Relaxed point defects in Y3Si6N11 (P4bm)

Each is one defect in a periodic cell, named by the atoms that it adds and removes. Nearby atoms may have rearranged, and its site needn't be the most stable one. Unless it was free, the lattice is the bulk crystal's, which may come from another functional.

One interstitial Ni atom (N44NiSi24Y12, charge -2), loosely relaxed in r2SCAN:
81
Lattice="0 0 9.7006 9.8995 0 0 0 9.8995 0" pbc="T T T"
Y 4.958 4.947 0.015
Y 0.009 9.896 0.01
Y 8.109 3.148 0.098
Y 1.806 6.747 0.096
Y 6.754 8.097 0.064
Y 3.161 1.786 0.176
Si 1.17 3.782 0.318
Si 6.138 1.191 0.36
Si 8.713 6.139 0.353
Si 3.759 8.714 0.36
N 5.074 9.777 0.371
N 9.892 4.962 0.501
N 5.837 2.81 0.947
N 2.14 9.018 0.947
N 7.695 0.784 1.005
N 0.739 2.244 0.983
N 2.708 4.214 0.981
N 7.158 5.743 1
N 4.162 7.156 1.007
N 9.109 7.695 1
Ni 4.459 0.493 2.264
Si 7.825 0.819 2.724
Si 0.689 2.087 2.693
Si 5.738 2.902 2.679
Si 2.865 4.262 2.691
Si 7.008 5.71 2.721
Si 4.132 7.025 2.726
Si 9.141 7.844 2.721
Si 2.051 9.116 2.68
N 1.47 0.691 3.282
N 9.012 1.927 3.291
N 4.263 3.483 3.277
N 6.832 4.129 3.308
N 3.023 5.838 3.292
N 5.701 6.692 3.316
N 0.822 8.022 3.307
N 8.156 9.149 3.316
N 6.388 1.469 3.507
N 1.566 3.386 3.484
N 8.363 6.488 3.506
N 3.48 8.46 3.51
Y 3.289 1.665 4.313
Y 0.004 0.012 4.887
Y 4.938 4.944 4.889
Y 6.768 8.08 4.898
Y 8.119 3.166 5.006
Y 1.787 6.731 5.002
Si 6.14 1.164 5.232
Si 1.226 3.725 5.189
Si 8.736 6.117 5.173
Si 3.787 8.712 5.234
N 0.018 4.933 5.264
N 5.053 9.798 5.411
N 7.183 5.728 5.843
N 9.125 7.668 5.843
N 7.713 0.8 5.854
N 0.685 2.239 5.853
N 5.758 2.73 5.852
N 2.713 4.268 5.852
N 4.159 7.141 5.853
N 2.22 9.093 5.852
Si 7.846 0.799 7.573
Si 0.789 2.061 7.559
Si 5.739 2.891 7.569
Si 2.89 4.163 7.559
Si 7.021 5.739 7.56
Si 4.153 7.006 7.573
Si 9.113 7.83 7.559
Si 2.059 9.111 7.569
N 6.77 4.165 8.137
N 5.736 6.735 8.144
N 0.786 8.081 8.138
N 8.116 9.114 8.144
N 1.762 0.771 8.173
N 9.116 1.791 8.178
N 4.181 3.192 8.175
N 3.162 5.734 8.178
N 1.485 3.466 8.333
N 6.468 1.518 8.361
N 8.398 6.455 8.358
N 3.432 8.384 8.361

One interstitial Ni atom (N44NiSi24Y12, charge -1, atomic moments summing to 0.5 μB), loosely relaxed in r2SCAN:
81
Lattice="0 0 9.7006 9.8995 0 0 0 9.8995 0" pbc="T T T"
Y 3.149 1.805 0.129
Y 8.099 3.15 0.083
Y 1.801 6.751 0.084
Y 6.735 8.12 0.094
Si 1.166 3.786 0.319
Si 8.71 6.141 0.337
Si 3.753 8.719 0.349
Si 6.132 1.199 0.352
N 4.947 0.004 0.496
N 9.887 4.963 0.474
N 7.693 0.784 0.981
N 0.73 2.247 0.98
N 5.777 2.784 0.965
N 2.703 4.226 0.98
N 7.162 5.725 0.993
N 4.167 7.158 0.98
N 9.128 7.687 0.993
N 2.168 9.076 0.964
Ni 4.803 0.151 2.498
Si 7.809 0.792 2.705
Si 0.688 2.093 2.692
Si 5.74 2.905 2.689
Si 2.857 4.267 2.692
Si 7.024 5.689 2.714
Si 4.16 7.043 2.704
Si 9.163 7.827 2.714
Si 2.048 9.111 2.688
N 1.562 0.732 3.271
N 9.005 1.898 3.3
N 4.22 3.393 3.269
N 6.83 4.104 3.317
N 3.052 5.848 3.302
N 5.706 6.644 3.305
N 0.847 8.023 3.316
N 8.205 9.144 3.304
N 6.301 1.39 3.453
N 1.529 3.422 3.489
N 8.387 6.464 3.497
N 3.563 8.552 3.452
Y 3.197 1.756 4.535
Y 6.748 8.103 4.813
Y 9.893 0.012 4.864
Y 4.938 4.957 4.865
Y 8.12 3.175 5.035
Y 1.776 6.731 5.034
Si 6.121 1.158 5.229
Si 1.201 3.75 5.189
Si 8.721 6.131 5.181
Si 3.794 8.732 5.229
N 0.008 4.945 5.329
N 5.041 9.812 5.512
N 7.709 0.826 5.834
N 0.752 2.219 5.832
N 5.736 2.732 5.833
N 2.733 4.201 5.832
N 7.171 5.729 5.834
N 4.13 7.144 5.833
N 9.123 7.681 5.834
N 2.22 9.116 5.833
Si 7.84 0.803 7.558
Si 0.794 2.06 7.55
Si 5.734 2.89 7.558
Si 2.89 4.159 7.55
Si 7.009 5.747 7.552
Si 4.149 7.011 7.558
Si 9.104 7.843 7.552
Si 2.061 9.117 7.557
N 9.113 1.81 8.146
N 6.76 4.164 8.126
N 3.14 5.739 8.144
N 5.723 6.737 8.143
N 0.786 8.092 8.128
N 8.113 9.126 8.142
N 1.771 0.777 8.165
N 4.173 3.181 8.163
N 1.502 3.447 8.339
N 6.452 1.508 8.352
N 8.383 6.468 8.35
N 3.441 8.398 8.351
Y 9.896 0.003 9.699
Y 4.947 4.955 9.699

One interstitial Ni atom (N44NiSi24Y12, charge +1, atomic moments summing to 1 μB), loosely relaxed in r2SCAN:
81
Lattice="0 0 9.7006 9.8995 0 0 0 9.8995 0" pbc="T T T"
Y 3.137 1.833 0.038
Y 6.795 8.073 0.04
Y 8.123 3.16 0.083
Y 1.807 6.743 0.08
Si 6.148 1.185 0.347
Si 1.188 3.781 0.326
Si 8.744 6.124 0.326
Si 3.784 8.721 0.348
N 0.018 4.954 0.498
N 4.967 0.002 0.745
N 7.72 0.801 0.96
N 0.785 2.223 0.97
N 5.761 2.757 0.96
N 2.746 4.181 0.971
N 7.186 5.72 0.97
N 4.171 7.148 0.958
N 9.143 7.682 0.971
N 2.211 9.108 0.958
Si 7.883 0.804 2.675
Si 0.773 2.076 2.69
Si 5.766 2.919 2.675
Si 2.891 4.195 2.69
Si 7.04 5.709 2.69
Si 4.166 6.987 2.673
Si 9.158 7.828 2.69
Si 2.05 9.101 2.673
Ni 4.964 0.002 2.92
N 1.75 0.77 3.27
N 9.094 1.854 3.305
N 4.197 3.217 3.27
N 6.815 4.131 3.305
N 3.118 5.773 3.303
N 5.734 6.687 3.269
N 0.837 8.051 3.302
N 8.181 9.134 3.269
N 6.394 1.431 3.406
N 3.537 8.473 3.406
N 1.535 3.433 3.49
N 8.396 6.471 3.491
Y 0.015 0.001 4.841
Y 3.143 1.828 4.842
Y 4.966 4.952 4.841
Y 6.791 8.08 4.842
Y 8.152 3.189 5.005
Y 1.779 6.716 5.001
N 4.964 0.007 5.159
Si 6.157 1.195 5.171
Si 1.195 3.773 5.173
Si 8.735 6.132 5.173
Si 3.776 8.714 5.171
N 0.016 4.953 5.332
N 7.688 0.773 5.819
N 0.776 2.226 5.82
N 5.739 2.727 5.82
N 2.741 4.192 5.821
N 7.189 5.712 5.82
N 4.197 7.182 5.819
N 9.155 7.678 5.821
N 2.243 9.13 5.819
Si 7.832 0.775 7.548
Si 0.78 2.076 7.54
Si 5.738 2.871 7.548
Si 2.89 4.188 7.541
Si 7.04 5.717 7.541
Si 4.193 7.035 7.547
Si 9.149 7.828 7.542
Si 2.096 9.128 7.547
N 1.785 0.798 8.131
N 9.094 1.812 8.12
N 4.169 3.183 8.13
N 6.775 4.131 8.121
N 3.157 5.774 8.121
N 5.761 6.721 8.131
N 0.836 8.093 8.122
N 8.144 9.106 8.131
N 6.394 1.433 8.329
N 1.511 3.455 8.336
N 8.419 6.447 8.335
N 3.533 8.47 8.331
Y 0.013 0.002 9.676
Y 4.966 4.95 9.676
